Relaxed structures: Cs2HOCl

Films of Cs2HOCl were cut with (010) or (110) faces. Each has the bulk's composition, and bare surfaces. Indices refer to the conventional cell of the ordered crystal (P21/m). The in-plane lattice was held at the bulk's, and all atoms relaxed.

Cs2HOCl (P21/m), relaxed in HSE06 (our DFT code):
{"group": "P2_1/m", "cell": {"a": 7.077, "b": 4.738, "c": 9.202, "beta": 107.31}, "sites": [["Cl", "2e", 0.3202, 0.25, 0.6948], ["Cs", "2e", 0.2128, 0.75, 0.3933], ["Cs", "2e", 0.2251, 0.75, 0.9556], ["H", "2e", 0.3328, 0.25, 0.2082], ["O", "2e", 0.1906, 0.25, 0.172]]}

Cs2HOCl (P21/m), relaxed in PBEsol (our DFT code):
{"group": "P2_1/m", "cell": {"a": 6.858, "b": 4.635, "c": 9.048, "beta": 107.92}, "sites": [["Cl", "2e", 0.3263, 0.25, 0.6969], ["Cs", "2e", 0.211, 0.75, 0.3935], ["Cs", "2e", 0.2286, 0.75, 0.9574], ["H", "2e", 0.3457, 0.25, 0.2124], ["O", "2e", 0.1963, 0.25, 0.1731]]}

Cs2HOCl (P21/m), relaxed in r2SCAN+rVV10 (our DFT code):
{"group": "P2_1/m", "cell": {"a": 6.818, "b": 4.664, "c": 9.068, "beta": 108.77}, "sites": [["Cl", "2e", 0.3218, 0.25, 0.6969], ["Cs", "2e", 0.2155, 0.75, 0.3944], ["Cs", "2e", 0.2302, 0.75, 0.9575], ["H", "2e", 0.3557, 0.25, 0.2141], ["O", "2e", 0.2063, 0.25, 0.174]]}

Cs2HOCl (P21/m), relaxed in WC (SIESTA):
{"group": "P2_1/m", "cell": {"a": 6.877, "b": 4.613, "c": 9.06, "beta": 108.15}, "sites": [["Cl", "2e", 0.3273, 0.25, 0.6974], ["Cs", "2e", 0.2119, 0.75, 0.3935], ["Cs", "2e", 0.229, 0.75, 0.9578], ["H", "2e", 0.3446, 0.25, 0.2121], ["O", "2e", 0.1934, 0.25, 0.1719]]}

The (010) surface of Cs2HOCl (P21/m), 9.3 Å film, relaxed in HSE06 (our DFT code):
20
Lattice="9.2032 0.0275 0 -2.1262 6.753 0 0 0 19.9514" pbc="T T F"
Cl 2.811 3.209 5.399
Cs 1.566 6.473 5.386
H -1.35 5.331 5.663
O -1.088 5.628 6.538
Cs 0.066 1.757 6.727
Cs 5.403 4.28 7.443
Cl 6.074 0.739 7.488
H 1.593 2.484 9.32
Cs -0.307 5.323 9.338
O 0.679 2.368 9.591
O 6.398 4.412 10.361
Cs 7.384 1.458 10.614
H 5.484 4.297 10.631
Cs 1.674 2.501 12.509
Cl 1.003 6.042 12.464
Cs 7.011 5.023 13.224
O 8.165 1.152 13.414
H 8.427 1.449 14.288
Cs 5.511 0.307 14.565
Cl 4.266 3.572 14.553

The (010) surface of Cs2HOCl (P21/m), 9.3 Å film, relaxed in PBEsol (our DFT code):
20
Lattice="9.048 -0.0007 0 -2.1105 6.5258 0 0 0 19.9514" pbc="T T F"
Cl 2.655 3.103 5.545
Cs 1.394 6.268 5.498
H -1.52 5.131 5.69
O -1.229 5.385 6.584
Cs -0.132 1.752 6.738
Cl 5.805 0.707 7.631
Cs 5.187 4.128 7.601
H 1.565 2.341 9.176
Cs -0.396 5.304 9.319
O 0.695 2.074 9.52
O 6.243 4.451 10.431
Cs 7.333 1.222 10.632
H 5.372 4.184 10.775
Cl 1.132 5.818 12.321
Cs 1.75 2.397 12.351
Cs 7.069 4.774 13.214
O 8.167 1.141 13.368
H 8.457 1.395 14.261
Cl 4.283 3.422 14.407
Cs 5.544 0.257 14.453

The (010) surface of Cs2HOCl (P21/m), 9.3 Å film, relaxed in r2SCAN (our DFT code):
20
Lattice="9.1597 -0.0133 0 -2.1457 6.6102 0 0 0 19.9514" pbc="T T F"
Cl 2.558 3.11 5.545
Cs 1.263 6.316 5.451
H 7.452 5.148 5.662
O -1.389 5.392 6.542
Cs -0.308 1.751 6.706
Cl 5.704 0.651 7.699
Cs 5.135 4.138 7.678
H 1.508 2.352 9.077
Cs -0.396 5.395 9.266
O 0.671 2.085 9.472
O 6.343 4.512 10.479
Cs 7.41 1.202 10.685
H 5.506 4.245 10.875
Cs 1.879 2.459 12.273
Cl 1.31 5.946 12.252
Cs 7.322 4.846 13.246
O 8.403 1.205 13.41
H -0.438 1.449 14.289
Cl 4.456 3.486 14.406
Cs 5.751 0.281 14.501

The (010) surface of Cs2HOCl (P21/m), 9.3 Å film, relaxed in WC (SIESTA):
20
Lattice="9.0594 -0.0205 0 -2.1275 6.5397 0 0 0 19.9514" pbc="T T F"
Cs 1.333 6.183 5.532
Cl 2.605 3.012 5.607
H -1.63 5.137 5.724
O -1.302 5.336 6.633
Cs -0.213 1.681 6.731
Cl 5.755 0.601 7.678
Cs 5.125 4.038 7.683
H 1.472 2.448 9.082
Cs -0.368 5.214 9.307
O 0.593 2.258 9.49
O 6.338 4.261 10.462
Cs 7.3 1.305 10.645
H 5.46 4.071 10.869
Cs 1.807 2.482 12.268
Cl 1.177 5.918 12.274
Cs 7.145 4.839 13.22
O 8.234 1.184 13.318
H 8.562 1.382 14.227
Cl 4.326 3.507 14.344
Cs 5.599 0.336 14.419
